Relaxed point defects in WP6O9 (P63/mmc)

Each is one defect in a periodic cell, named by the atoms that it adds and removes. Nearby atoms may have rearranged, and its site needn't be the most stable one. Unless it was free, the lattice is the bulk crystal's, which may come from another functional.

One interstitial W atom (O54P36W7, charge -3, atomic moments summing to 0.8 μB), loosely relaxed in r2SCAN:
97
Lattice="9.4913 5.4798 0 0 10.9596 0 0 0 12.0125" pbc="T T T"
O 0.192 4.51 1.107
O 3.996 8.872 1.098
O 8.017 8.25 1.23
O 1.658 8.291 1.237
O 6.295 5.108 1.306
O 7.576 13.85 1.332
P 4.804 4.545 1.398
P 3.06 7.572 1.352
P 8.088 9.822 1.35
W 1.974 12.097 1.41
P 6.34 12.842 1.401
O 5.11 13.907 1.378
P 7.79 15.454 1.405
P 1.778 4.506 1.508
P 4.789 10.241 1.513
P 9.245 7.104 1.624
P 1.279 9.925 1.621
O 2.343 3.113 1.854
O 3.865 11.423 1.868
O 7.97 4.617 2.99
O 4.507 4.768 2.974
O 1.577 5.09 3.024
O 3.229 7.383 2.974
O 5.192 9.761 3.025
O 7.998 10.06 2.972
O 6.366 12.464 2.975
O 8.714 7.098 3.176
O 1.001 9.481 3.177
O 1.098 2.968 4.354
O 3.118 10.423 4.356
O 5.038 2.91 4.513
P 4.778 4.512 4.541
P 1.451 4.572 4.536
P 4.686 9.928 4.538
P 6.295 12.841 4.538
P 7.822 4.516 4.579
P 3.2 7.355 4.588
P 9.332 7.401 4.607
P 1.582 9.858 4.606
P 7.97 10.052 4.585
O 6.287 5.065 4.688
O 7.532 13.87 4.666
O 4.444 8.358 4.838
O 9.462 10.632 4.825
O 1.976 8.327 4.96
O 8.205 8.509 4.964
W 3.157 5.441 5.967
W 6.294 10.979 5.966
W 9.469 16.425 5.96
O 1.937 2.57 7.204
O 3.194 11.349 7.203
O 4.439 13.521 7.237
O 8.24 13.475 7.246
O 0.001 5.84 7.327
O 6.301 5.875 7.259
O 5.061 8.038 7.337
P 1.62 0.935 7.43
P 3.166 3.56 7.397
P 1.516 6.406 7.415
P 4.79 6.437 7.389
P 7.83 6.422 7.382
O 1.234 8.002 7.406
O 7.547 8.026 7.406
P 6.307 9.07 7.414
P 4.666 11.919 7.398
P 7.97 11.887 7.386
P 9.475 14.527 7.381
O 8.07 6.191 8.926
O 1.365 11.744 8.877
O 9.385 14.843 8.926
O 3.258 3.822 8.979
O 1.81 6.188 8.969
O 4.548 6.3 8.959
O 6.272 9.44 8.967
O 7.74 11.755 8.959
O 4.938 11.87 8.98
P 7.85 6.401 10.501
P 1.556 6.473 10.547
O 7.614 8.021 10.49
O 1.26 8.065 10.493
P 6.385 9.073 10.544
P 9.463 14.555 10.504
O 1.918 2.612 10.61
P 3.177 3.604 10.581
O 6.321 5.867 10.606
P 4.819 6.463 10.55
O 5.127 8.053 10.641
O 3.218 11.316 10.614
P 4.708 11.909 10.582
P 8.003 11.901 10.554
O 8.236 13.499 10.615
O 0.045 5.894 10.654
O 4.421 2.554 10.772
P 1.789 1.037 11.17
W 3.22 5.578 11.962
W 6.437 10.958 11.959
W 9.314 16.334 11.985

One interstitial P atom (O54P37W6, charge +1), loosely relaxed in r2SCAN:
97
Lattice="9.4913 5.4798 0 0 10.9596 0 0 0 12.0125" pbc="T T T"
W 9.458 5.478 0.007
W 3.085 5.481 0.103
O 9.133 10.586 0.848
O 1.234 2.863 1.205
O 6.347 5.099 1.18
O 1.986 8.49 1.269
O 4.437 8.453 1.314
O 5.052 2.972 1.383
P 4.869 4.571 1.447
P 3.203 7.452 1.427
O 8.187 8.351 1.406
P 7.799 9.932 1.365
P 1.632 10.047 1.438
P 4.645 10.072 1.426
O 3.135 10.655 1.441
P 6.29 12.865 1.424
O 7.557 13.887 1.403
P 7.848 15.485 1.432
P 0.91 5.893 1.545
P 9.463 7.356 1.459
P 1.999 4.162 1.72
O 7.748 10.213 2.946
O 0.165 1.698 3.046
O 4.747 4.834 3.012
O 7.977 4.799 3.009
O 3.16 7.11 2.996
O 1.297 10.098 3.008
O 4.97 10.123 2.998
O 6.268 12.504 2.979
O 2.262 3.863 3.252
O 0.124 4.98 4.457
P 8.022 9.993 4.51
P 6.32 12.852 4.544
O 5.07 2.937 4.609
P 4.845 4.538 4.608
P 9.437 7.339 4.635
P 3.151 7.385 4.59
O 8.188 8.384 4.6
P 1.625 9.993 4.58
P 4.671 10.004 4.566
O 3.144 10.564 4.61
O 7.578 13.874 4.559
P 7.843 15.472 4.597
P 1.596 4.341 4.709
O 1.897 8.395 4.689
O 4.398 8.41 4.694
O 6.342 5.066 4.843
O 1.144 2.845 5.058
W 3.17 5.471 6.018
W 6.335 10.942 5.981
W 9.474 16.415 6.023
O 4.412 2.549 7.31
O 5.082 8.027 7.303
O 7.578 8.012 7.305
O 3.152 11.344 7.253
O 8.245 13.498 7.26
O 6.312 5.858 7.438
P 1.514 6.426 7.415
P 4.808 6.443 7.418
O 1.25 8.021 7.361
P 6.339 9.052 7.4
O 9.486 11.333 7.365
P 1.643 11.898 7.445
P 4.668 11.903 7.4
P 7.964 11.915 7.391
P 9.484 14.523 7.43
O 1.927 2.539 7.513
P 3.171 3.572 7.464
P 7.836 6.417 7.452
O 3.238 3.943 9.035
O 1.83 6.289 8.997
O 4.473 6.328 9
O 8.118 6.331 9.037
O 6.314 9.33 8.989
O 1.395 11.63 9.007
O 4.844 11.766 8.988
O 7.619 11.838 8.962
O 9.404 14.789 9.014
P 1.452 6.45 10.524
P 4.798 6.467 10.534
O 9.451 11.355 10.5
P 7.908 11.92 10.532
P 1.609 0.933 10.573
O 1.855 2.552 10.567
P 3.107 3.557 10.577
O 6.268 5.863 10.634
P 7.814 6.447 10.602
P 6.267 9.078 10.568
P 4.636 11.921 10.573
P 9.439 14.54 10.592
O 4.355 2.56 10.717
O 1.211 8.028 10.682
O 5.003 8.04 10.675
O 7.5 8.032 10.736
O 3.122 11.357 10.724
O 8.2 13.502 10.736
W 6.225 10.974 11.968

One interstitial P atom (O54P37W6, charge +3), relaxed in r2SCAN:
97
Lattice="9.4913 5.4798 0 0 10.9596 0 0 0 12.0125" pbc="T T T"
W 3.138 5.479 0.025
W 6.338 10.955 0.019
O 3.18 10.628 1.287
O 7.582 13.94 1.263
O 5.09 2.947 1.369
O 6.321 5.14 1.414
O 4.387 8.44 1.359
O 8.2 8.394 1.369
O 1.892 8.474 1.391
O 9.482 10.551 1.39
O 1.24 2.905 1.482
P 1.519 4.533 1.502
P 4.78 4.548 1.472
P 7.794 4.552 1.492
P 3.147 7.398 1.46
P 1.719 10.049 1.51
P 4.698 10.02 1.466
P 7.975 10.014 1.525
P 6.337 12.91 1.473
P 9.479 7.396 1.587
O 1.783 4.717 3.05
O 4.511 4.68 3.027
O 3.158 7.078 3.012
O 4.899 10.218 3.028
O 1.434 10.291 3.033
O 6.428 12.595 3.02
O 8.178 15.578 3.014
O 9.369 7.067 3.1
O 7.703 10.096 3.074
P 1.516 4.53 4.622
P 4.816 4.531 4.6
O 6.345 5.096 4.611
P 3.158 7.393 4.592
O 1.91 8.438 4.63
P 1.671 10.029 4.637
P 4.687 10.011 4.622
P 6.345 12.873 4.624
P 7.851 15.484 4.621
O 1.247 2.926 4.67
O 0.003 5.097 4.708
P 9.485 7.396 4.699
O 4.412 8.418 4.664
P 7.988 10.009 4.668
O 5.095 13.892 4.673
O 8.245 8.418 4.826
O 3.176 10.586 4.76
O 7.594 13.898 4.751
W 0.004 0.002 6.042
W 3.154 5.482 6.028
W 6.344 10.956 6.039
O 6.264 5.867 7.2
O 4.425 2.564 7.316
O 1.257 8.013 7.277
O 5.052 8.041 7.315
O 1.927 2.548 7.379
P 3.18 3.585 7.444
O 0.007 5.852 7.374
P 1.517 6.423 7.442
P 7.776 6.365 7.397
P 4.771 6.451 7.402
P 0.024 9.032 7.425
O 3.193 11.35 7.424
P 1.681 11.915 7.445
P 4.707 11.938 7.44
O 8.255 13.506 7.445
P 6.306 9.04 7.452
P 7.989 11.901 7.466
O 7.546 7.964 7.559
O 1.387 0.806 9.047
O 3.205 3.876 9.037
O 7.905 5.87 8.968
O 4.593 6.323 9.008
O 1.77 6.357 9.041
O 0.156 9.335 9.023
O 6.192 9.373 9.044
O 7.729 11.701 9.045
O 5.036 11.852 9.015
P 7.641 6.09 10.483
O 7.553 7.738 10.538
P 0.045 9.006 10.549
P 3.269 3.603 10.606
P 1.519 6.413 10.614
P 4.691 6.425 10.586
P 6.048 9.23 10.592
O 3.294 11.286 10.624
P 1.83 11.869 10.559
P 7.993 11.901 10.594
P 4.796 11.969 10.575
O 8.262 13.524 10.649
O 0.007 5.87 10.725
O 5.039 8.01 10.747
O 4.535 13.553 10.713
O 2.114 2.47 10.759
O 6.164 5.691 10.759
O 1.268 8.028 10.805
P 9.143 7.851 11.117
W 9.471 5.633 11.936

One interstitial P atom (O54P37W6, charge -1), loosely relaxed in r2SCAN:
97
Lattice="9.4913 5.4798 0 0 10.9596 0 0 0 12.0125" pbc="T T T"
P 0.404 6.053 1.201
O 8.462 8.638 1.168
O 1.385 2.869 1.321
O 5.102 2.953 1.309
O 6.383 5.111 1.338
O 3.144 10.653 1.264
P 0.057 1.988 1.412
P 4.866 4.559 1.395
P 3.185 7.404 1.406
O 1.983 8.487 1.352
O 4.427 8.456 1.364
P 1.654 10.057 1.421
P 4.635 10.066 1.41
P 6.325 12.862 1.405
O 7.585 13.887 1.363
P 7.885 15.482 1.43
P 1.703 4.515 1.461
P 7.697 9.985 1.652
O 8.65 11.093 2.262
O 4.604 4.691 2.975
O 3.186 7.028 2.968
O 9.368 7.241 3.011
O 1.438 10.252 3.009
O 4.788 10.265 3.002
O 6.3 12.513 2.98
O 8.156 15.638 3.009
O 1.961 4.409 3.078
O 7.315 9.451 3.139
P 3.159 7.358 4.535
P 1.506 4.416 4.579
P 4.819 4.513 4.554
P 9.49 7.315 4.618
O 1.9 8.383 4.579
O 4.405 8.403 4.609
P 7.897 9.822 4.628
P 1.635 9.983 4.585
P 4.652 10.007 4.577
O 9.436 10.388 4.552
P 6.327 12.83 4.552
O 5.081 13.873 4.639
O 7.581 13.853 4.622
P 7.858 15.451 4.578
O 6.344 5.064 4.661
O 1.264 2.819 4.774
O 3.139 10.54 4.779
O 8.258 8.287 4.969
W 3.148 5.459 5.983
W 0.001 10.909 6.011
W 6.327 10.931 5.998
O 6.341 5.851 7.251
O 1.243 8.015 7.28
O 5.085 8.012 7.277
O 3.158 11.325 7.34
O 4.402 13.489 7.268
O 8.238 13.488 7.298
O 1.91 2.527 7.391
P 3.162 3.565 7.414
O 0.003 5.851 7.414
P 1.532 6.424 7.421
P 4.819 6.41 7.381
P 7.847 6.404 7.438
P 6.323 9.042 7.442
P 1.644 11.884 7.439
P 4.675 11.896 7.41
P 7.963 11.895 7.433
P 9.484 14.51 7.438
O 7.573 8.005 7.473
O 3.229 3.888 8.978
O 8.087 6.17 9.005
O 4.649 6.275 8.959
O 1.928 6.362 8.965
O 6.253 9.393 9
O 1.369 11.707 9.01
O 4.913 11.785 8.98
O 7.597 11.828 8.992
O 9.487 14.746 9.024
O 0.031 5.826 10.306
P 1.544 6.404 10.542
P 1.664 0.968 10.579
O 1.941 2.563 10.609
P 3.211 3.595 10.563
P 4.813 6.417 10.554
P 7.842 6.423 10.576
O 7.574 8.024 10.591
P 0.022 9.027 10.616
P 6.308 9.054 10.575
P 4.703 11.911 10.568
P 8.016 11.863 10.557
O 6.338 5.86 10.697
O 1.275 8.003 10.708
O 5.079 8.019 10.66
O 3.175 11.355 10.663
O 4.44 13.509 10.667
O 8.283 13.454 10.75
W 0.011 0.008 12.011
W 3.258 5.482 11.955
W 6.285 10.941 12.004

One interstitial P atom (O54P37W6, charge +2, atomic moments summing to 0.6 μB), loosely relaxed in r2SCAN:
97
Lattice="9.4913 5.4798 0 0 10.9596 0 0 0 12.0125" pbc="T T T"
W 3.144 5.469 0.021
W 6.35 10.941 0.023
O 5.088 2.945 1.299
O 4.39 8.423 1.309
O 1.898 8.457 1.306
O 9.487 10.548 1.335
O 7.582 13.934 1.304
O 6.306 5.135 1.374
P 3.147 7.392 1.438
O 3.181 10.617 1.356
P 6.332 12.888 1.446
O 1.259 2.924 1.531
P 1.513 4.537 1.499
P 4.777 4.532 1.453
P 7.79 4.558 1.479
P 1.702 10.034 1.488
P 4.706 10.003 1.453
P 7.973 10.024 1.522
P 9.475 7.42 1.559
O 8.195 8.408 1.603
O 4.527 4.636 3.023
O 3.148 7.136 3.01
O 4.952 10.132 3.023
O 1.388 10.155 3.024
O 6.324 12.623 3.013
O 8.126 15.622 3.015
O 0.01 1.49 3.076
O 1.746 4.785 3.054
O 7.742 10.303 3.07
P 0 1.914 4.63
O 1.251 2.937 4.643
P 1.51 4.538 4.626
P 4.807 4.524 4.609
P 7.838 4.527 4.612
P 3.158 7.389 4.604
O 8.241 8.424 4.635
P 1.661 10.012 4.623
P 4.688 10 4.613
P 7.984 10.026 4.638
P 6.33 12.87 4.611
O 6.328 5.098 4.652
O 1.908 8.42 4.71
O 4.412 8.408 4.717
O 3.171 10.58 4.68
O 5.081 13.891 4.734
O 7.584 13.895 4.706
O 0.003 5.095 4.776
W 3.156 5.477 6.029
W 9.488 5.481 6.036
W 6.332 10.958 6.038
O 1.921 2.543 7.315
O 6.289 5.864 7.282
O 7.576 8.006 7.324
O 3.184 11.345 7.324
O 4.425 2.556 7.419
P 4.784 6.447 7.428
P 7.8 6.41 7.393
O 1.253 8.031 7.367
O 5.069 8.046 7.419
P 0.004 9.049 7.43
O 9.49 11.346 7.399
P 1.677 11.912 7.417
P 4.697 11.917 7.437
O 8.242 13.515 7.377
P 3.166 3.574 7.463
P 1.514 6.431 7.46
P 6.336 9.05 7.458
P 7.977 11.915 7.463
O 4.527 6.24 9.005
O 7.975 6.22 9.005
O 1.791 6.303 9.042
O 0.013 9.387 9.029
O 4.975 11.697 9.008
O 1.462 11.774 9.024
O 7.701 11.787 9.045
O 3.08 3.836 9.057
O 6.447 9.291 9.067
P 7.685 6.185 10.543
P 3.251 3.565 10.619
P 1.521 6.421 10.607
P 4.71 6.399 10.575
P 0.017 9.032 10.565
P 6.224 9.083 10.621
P 1.796 11.812 10.564
P 4.77 11.893 10.574
P 7.982 11.911 10.607
O 4.508 13.495 10.629
O 6.203 5.688 10.675
O 0.003 5.885 10.698
O 1.261 8.042 10.716
O 5.038 7.994 10.652
O 3.264 11.23 10.674
O 8.254 13.526 10.717
O 2.103 2.42 10.852
O 7.432 7.83 10.87
P 9.275 8.013 11.064
W 9.474 5.618 11.953

One interstitial O atom (O55P36W6, charge -2), loosely relaxed in r2SCAN:
97
Lattice="9.4913 5.4798 0 0 10.9596 0 0 0 12.0125" pbc="T T T"
O 1.992 8.457 1.06
O 8.325 8.456 1.062
O 6.316 5.087 1.307
O 7.563 13.884 1.314
O 5.069 2.926 1.405
O 1.301 3.02 1.369
P 4.794 4.532 1.404
P 1.496 4.59 1.427
P 3.102 7.46 1.367
O 4.484 8.369 1.402
P 8.012 9.915 1.369
P 4.724 9.96 1.425
O 3.267 10.577 1.366
O 9.489 10.658 1.407
P 6.321 12.843 1.404
P 7.833 15.481 1.372
P 0.318 1.752 1.603
P 1.677 10.364 1.607
O 1.582 0.915 2.316
O 8.136 4.7 2.958
O 1.824 4.752 3.002
O 4.54 4.766 2.982
O 2.995 7.203 3.006
O 9.073 7.418 3.043
O 1.473 9.629 3.045
O 7.733 9.947 3.007
O 5.023 10.158 3.002
O 6.393 12.504 2.982
P 1.518 4.548 4.548
P 4.811 4.539 4.547
P 7.859 4.538 4.535
P 4.697 9.996 4.548
P 6.336 12.858 4.546
O 1.249 2.945 4.602
O 5.088 2.938 4.559
O 0.005 5.139 4.613
O 6.337 5.097 4.63
P 3.174 7.379 4.569
P 9.451 7.429 4.601
O 4.452 8.392 4.618
P 1.668 9.948 4.603
P 7.981 10.017 4.569
O 3.175 10.567 4.609
O 7.583 13.901 4.624
O 1.996 8.407 4.974
O 8.281 8.484 4.977
W 3.174 5.47 5.991
W 0.011 10.964 5.964
W 6.317 10.975 5.987
O 4.414 2.548 7.229
O 1.915 2.552 7.299
O 6.32 5.866 7.28
O 5.066 8.028 7.278
O 3.167 11.34 7.308
O 9.486 11.33 7.269
O 8.243 13.498 7.278
P 1.651 0.954 7.393
P 3.173 3.58 7.405
P 1.514 6.405 7.42
P 4.803 6.429 7.397
P 7.839 6.428 7.422
O 1.242 8.002 7.441
O 7.552 8.031 7.44
P 6.306 9.066 7.421
P 4.686 11.918 7.409
P 7.971 11.903 7.396
P 9.489 14.532 7.421
O 1.389 0.809 8.962
O 3.232 3.8 8.988
O 1.755 6.134 8.979
O 8.09 6.199 8.965
O 4.554 6.308 8.975
O 6.199 9.416 8.979
O 7.75 11.748 8.975
O 4.914 11.86 8.991
O 9.415 14.866 8.965
O 1.23 8.006 10.493
O 7.548 8.021 10.496
P 1.627 0.94 10.556
P 3.158 3.577 10.593
P 1.504 6.427 10.554
P 4.804 6.424 10.574
P 7.853 6.403 10.563
P 6.318 9.049 10.554
O 3.152 11.332 10.648
P 4.677 11.903 10.595
P 7.967 11.908 10.575
P 9.472 14.558 10.562
O 1.901 2.543 10.655
O 6.311 5.857 10.652
O 5.064 8.025 10.684
O 9.483 11.331 10.693
O 8.228 13.497 10.651
O 4.398 13.497 10.755
W 9.456 16.416 11.935
W 3.16 5.474 11.978
W 6.327 10.959 11.976

One interstitial O atom (O55P36W6, charge +1, atomic moments summing to 0.8 μB), loosely relaxed in r2SCAN:
97
Lattice="9.4913 5.4798 0 0 10.9596 0 0 0 12.0125" pbc="T T T"
W 3.162 5.465 0.025
W 6.311 10.97 0.018
O 1.237 2.918 1.336
O 6.324 5.096 1.308
O 3.145 10.574 1.327
O 5.073 13.886 1.319
O 7.575 13.889 1.294
P 1.508 4.52 1.431
P 4.806 4.52 1.427
P 7.83 4.52 1.379
P 3.163 7.376 1.443
P 9.478 7.378 1.401
O 1.906 8.409 1.413
O 4.404 8.413 1.36
O 8.233 8.407 1.392
P 1.638 10.002 1.407
P 4.668 10.01 1.431
P 7.965 10.011 1.439
O 9.484 10.569 1.352
P 6.321 12.861 1.426
O 0.006 1.562 3.005
O 1.773 4.654 3.014
O 4.578 4.655 3.01
O 3.18 7.043 3.018
O 1.362 10.204 3.009
O 4.909 10.184 3.014
O 7.695 10.178 3.018
O 6.339 12.604 3.011
O 8.09 15.617 2.987
P 7.795 4.502 4.526
P 9.477 7.438 4.526
P 1.682 9.967 4.532
P 1.521 4.54 4.587
P 4.787 4.517 4.59
P 3.176 7.357 4.583
O 1.899 8.403 4.635
P 4.687 10.011 4.588
P 7.958 10.032 4.585
P 6.308 12.849 4.592
O 1.241 2.918 4.686
O 5.065 2.924 4.708
O 6.319 5.092 4.701
O 4.4 8.416 4.678
O 8.229 8.403 4.654
O 3.143 10.573 4.701
O 9.485 10.564 4.686
O 7.566 13.892 4.72
W 3.161 5.468 6.01
W 6.315 10.963 6.018
W 9.426 5.453 6.085
O 1.237 7.919 7.209
O 7.48 8.085 7.229
O 1.914 2.542 7.326
O 3.161 11.343 7.333
O 4.416 2.551 7.392
O 0.015 5.724 7.374
O 6.26 5.973 7.388
P 1.505 6.372 7.45
O 4.968 8.1 7.365
O 8.302 13.379 7.394
P 3.172 3.584 7.45
P 4.745 6.5 7.454
P 7.773 6.49 7.464
P 6.26 9.082 7.452
P 8.007 11.808 7.455
P 1.679 11.927 7.478
P 4.69 11.918 7.451
P 9.486 14.457 7.467
O 8.191 15.66 7.535
O 1.375 0.796 9.015
O 3.113 3.895 9.018
O 4.461 6.333 9.021
O 1.724 6.353 9.043
O 8.139 6.605 9.015
O 0.322 9.211 9.018
O 6.332 9.286 9.043
O 7.711 11.641 9.021
O 4.933 11.716 9.018
P 1.647 0.951 10.609
O 4.407 2.546 10.646
P 3.158 3.577 10.598
O 6.325 5.876 10.573
P 1.504 6.401 10.629
P 4.792 6.437 10.587
P 7.829 6.482 10.586
P 0.037 9.017 10.586
P 6.291 9.062 10.629
P 4.676 11.909 10.596
P 7.973 11.888 10.583
O 8.252 13.496 10.559
O 1.908 2.54 10.69
O 5.045 8.029 10.726
O 3.155 11.342 10.686
O 9.479 11.311 10.719
O 7.526 8.046 10.849
O 1.234 7.973 10.875
W 9.486 5.476 11.999

One interstitial O atom (O55P36W6, charge -1, atomic moments summing to 0.8 μB), relaxed in r2SCAN:
97
Lattice="9.4913 5.4798 0 0 10.9596 0 0 0 12.0125" pbc="T T T"
O 8.361 8.428 1.041
O 1.988 8.506 1.039
O 6.334 5.094 1.289
O 7.579 13.894 1.295
O 5.087 2.937 1.409
O 1.322 3.01 1.379
P 4.812 4.542 1.408
P 1.504 4.584 1.435
O 0 5.156 1.415
P 3.083 7.48 1.367
O 4.465 8.381 1.409
P 8.02 9.889 1.369
P 4.722 9.969 1.434
O 3.267 10.598 1.373
P 6.338 12.854 1.407
P 7.849 15.489 1.374
P 0.318 1.765 1.619
P 1.687 10.347 1.617
O 1.555 11.855 2.324
O 1.839 4.743 3.003
O 8.139 4.698 2.956
O 4.555 4.786 2.976
O 2.948 7.221 2.993
O 9.07 7.431 3.049
O 1.479 9.615 3.048
O 7.726 9.904 2.996
O 5.023 10.177 3.001
O 6.419 12.507 2.976
O 5.089 2.939 4.54
P 1.514 4.547 4.547
P 4.818 4.54 4.543
P 7.859 4.537 4.537
P 4.694 9.995 4.546
P 6.34 12.862 4.542
O 1.252 2.944 4.612
O 0 5.134 4.59
O 6.343 5.099 4.638
P 3.165 7.383 4.56
P 9.452 7.435 4.608
O 4.445 8.391 4.591
P 1.672 9.946 4.606
P 7.977 10.009 4.562
O 3.174 10.571 4.612
O 7.588 13.902 4.633
O 1.995 8.41 4.99
O 8.285 8.484 4.994
W 0.005 0.003 5.975
W 3.172 5.469 5.989
W 6.32 10.973 5.988
O 4.411 2.547 7.223
O 1.913 2.551 7.323
O 6.315 5.865 7.293
O 5.067 8.029 7.263
O 3.167 11.34 7.328
O 9.487 11.333 7.251
O 8.238 13.495 7.288
P 1.651 0.953 7.41
P 3.174 3.578 7.411
P 1.512 6.403 7.415
P 4.795 6.434 7.393
P 7.83 6.426 7.406
P 6.302 9.068 7.415
P 4.686 11.919 7.411
P 7.97 11.895 7.391
P 9.481 14.527 7.404
O 1.232 8.004 7.459
O 7.548 8.023 7.461
O 1.378 0.8 8.984
O 3.246 3.806 8.995
O 1.745 6.124 8.978
O 8.087 6.183 8.974
O 4.538 6.331 8.975
O 6.185 9.413 8.979
O 7.76 11.725 8.973
O 4.926 11.871 8.995
O 9.399 14.871 8.972
P 7.789 6.462 10.514
O 1.242 7.988 10.499
O 7.538 8.04 10.502
P 0 8.992 10.512
P 3.171 3.582 10.596
O 6.294 5.881 10.646
P 1.513 6.376 10.552
P 4.767 6.442 10.568
P 6.28 9.082 10.552
P 1.648 11.91 10.567
P 4.69 11.914 10.595
P 7.964 11.867 10.568
O 8.239 13.471 10.644
O 1.911 2.546 10.662
O 5.048 8.039 10.689
O 3.162 11.336 10.655
O 9.486 11.309 10.694
O 4.409 13.504 10.766
W 9.471 5.467 11.944
W 3.157 5.485 11.978
W 6.33 10.952 11.978

W in place of one P atom (O54P35W7, charge +1), loosely relaxed in r2SCAN:
96
Lattice="9.4913 5.4798 0 0 10.9596 0 0 0 12.0125" pbc="T T T"
W 0.009 0.048 0.045
O 1.589 2.916 1.23
O 0 4.873 1.248
O 7.897 8.399 1.232
O 1.92 8.435 1.269
O 7.573 13.914 1.268
O 5.077 2.964 1.362
P 1.592 4.541 1.409
P 4.812 4.562 1.436
O 6.336 5.126 1.361
P 3.174 7.407 1.421
O 4.416 8.444 1.371
P 4.681 10.042 1.436
P 7.9 10.024 1.411
O 3.158 10.607 1.354
P 6.319 12.886 1.418
P 7.827 4.531 1.461
W 9.488 7.448 1.453
P 1.667 10.011 1.462
O 1.748 4.665 2.993
O 4.541 4.728 3.006
O 3.091 7.108 2.993
O 1.4 10.091 3.027
O 7.743 10.146 2.995
O 4.948 10.217 3.006
O 6.399 12.593 2.993
O 8.099 15.566 3.027
O 9.488 6.859 3.187
O 5.076 2.93 4.628
P 1.514 4.526 4.58
P 4.813 4.529 4.577
P 3.164 7.38 4.579
O 4.416 8.41 4.618
P 1.653 9.993 4.621
P 4.679 10.009 4.578
P 7.978 10.006 4.582
P 6.329 12.861 4.578
P 7.84 15.472 4.62
P 0 1.89 4.71
O 1.247 2.923 4.671
O 0 5.091 4.675
O 6.332 5.093 4.685
O 1.918 8.404 4.739
O 8.244 8.403 4.676
O 3.161 10.572 4.691
O 7.575 13.884 4.739
W 3.161 5.461 5.997
W 6.33 10.95 5.996
W 9.489 16.421 6.052
O 0.002 5.839 7.313
O 5.08 8.024 7.286
O 4.415 13.502 7.287
O 1.918 2.538 7.376
P 3.172 3.572 7.421
O 6.322 5.855 7.352
P 1.515 6.403 7.426
P 4.808 6.434 7.421
O 1.25 8.001 7.37
O 7.576 8.018 7.378
P 0.001 9.022 7.416
P 6.322 9.053 7.419
O 3.17 11.334 7.359
P 4.685 11.912 7.423
P 7.979 11.881 7.426
O 8.243 13.48 7.375
P 7.835 6.418 7.454
P 1.656 11.898 7.452
O 3.231 3.891 8.995
O 1.755 6.227 9.008
O 8.098 6.246 9.033
O 4.558 6.336 9.007
O 0.002 9.377 8.994
O 6.262 9.37 8.994
O 1.382 11.733 9.03
O 7.738 11.703 9.008
O 4.941 11.817 9.008
P 0 9.004 10.524
P 1.672 0.997 10.578
O 1.916 2.587 10.621
P 3.187 3.616 10.57
P 1.521 6.412 10.578
P 4.805 6.468 10.581
P 7.821 6.475 10.583
O 1.257 8.023 10.641
O 7.578 8.066 10.621
P 6.305 9.094 10.568
P 4.687 11.949 10.58
P 7.971 11.891 10.578
O 8.236 13.501 10.637
O 4.421 2.58 10.709
O 0.001 5.87 10.717
O 6.323 5.903 10.712
O 5.071 8.06 10.708
O 3.168 11.381 10.696
W 3.185 5.521 12.003
W 6.307 10.994 11.999

W in place of one P atom (O54P35W7, charge -1, atomic moments summing to 1.7 μB), loosely relaxed in r2SCAN:
96
Lattice="9.4913 5.4798 0 0 10.9596 0 0 0 12.0125" pbc="T T T"
O 9.49 10.133 1.175
W -0.001 1.974 1.251
O 5.077 2.951 1.296
O 1.922 8.401 1.314
O 4.416 8.43 1.3
O 7.573 13.88 1.321
P 4.821 4.543 1.417
O 6.342 5.103 1.362
P 3.179 7.391 1.415
P 1.636 10.005 1.422
P 4.673 10.022 1.417
O 3.153 10.585 1.359
P 6.315 12.872 1.417
P 7.858 15.485 1.423
P 1.613 4.429 1.467
P 7.875 9.915 1.466
O 1.747 2.867 1.554
O 7.742 8.353 1.556
O 4.522 4.662 2.997
O 1.648 4.869 3.023
O 3.204 7.125 3.002
O 1.365 10.118 2.996
O 4.97 10.144 2.997
O 7.844 10.35 3.022
O 6.282 12.603 3.003
O 8.131 15.601 2.997
O -0.001 1.541 3.162
P 0 1.95 4.618
P 4.81 4.548 4.575
P 7.851 4.539 4.573
P 1.502 4.594 4.597
O 6.332 5.113 4.63
P 3.177 7.399 4.583
P 1.64 10.019 4.573
P 4.68 10.029 4.575
P 7.993 10.075 4.597
O 3.159 10.595 4.631
P 6.314 12.878 4.584
O 1.25 3.016 4.69
O 5.072 2.955 4.701
O 1.922 8.422 4.69
O 4.419 8.435 4.698
O 8.243 8.497 4.692
O 7.569 13.901 4.685
O 0.001 5.168 4.797
W 3.181 5.508 6.006
W 0.001 10.957 6.025
W 6.312 10.982 6.004
O 1.921 2.558 7.291
O 0.001 5.851 7.348
O 6.333 5.872 7.325
O 1.251 8.007 7.347
O 7.573 8.037 7.291
O 3.16 11.352 7.332
O 8.241 13.486 7.35
P 1.643 0.961 7.424
O 4.416 2.56 7.35
P 3.163 3.589 7.426
P 1.518 6.415 7.432
P 4.815 6.438 7.433
P 7.849 6.44 7.424
O 5.077 8.04 7.357
P 0 9.052 7.391
P 6.33 9.068 7.428
P 4.678 11.919 7.434
P 7.975 11.894 7.432
O 1.396 0.867 8.999
O 3.127 3.855 9.009
O 1.775 6.214 9.002
O 4.566 6.272 9.009
O 8.088 6.342 9
O 6.368 9.339 9.009
O 0 9.365 8.967
O 7.719 11.693 9.002
O 4.933 11.759 9.009
P 0 9.002 10.52
P 3.16 3.579 10.594
P 1.523 6.392 10.579
P 4.811 6.429 10.592
P 7.856 6.414 10.59
O 1.258 7.987 10.603
P 6.333 9.06 10.594
P 1.637 11.893 10.588
P 4.68 11.909 10.592
P 7.97 11.871 10.578
O 8.235 13.466 10.603
O 1.91 2.545 10.729
O 4.409 2.552 10.668
O 0.002 5.838 10.695
O 6.332 5.865 10.691
O 5.084 8.031 10.663
O 7.584 8.026 10.729
O 3.159 11.341 10.678
W 0.004 10.87 11.937
W 3.185 5.49 12.011
W 6.307 10.976 12.005
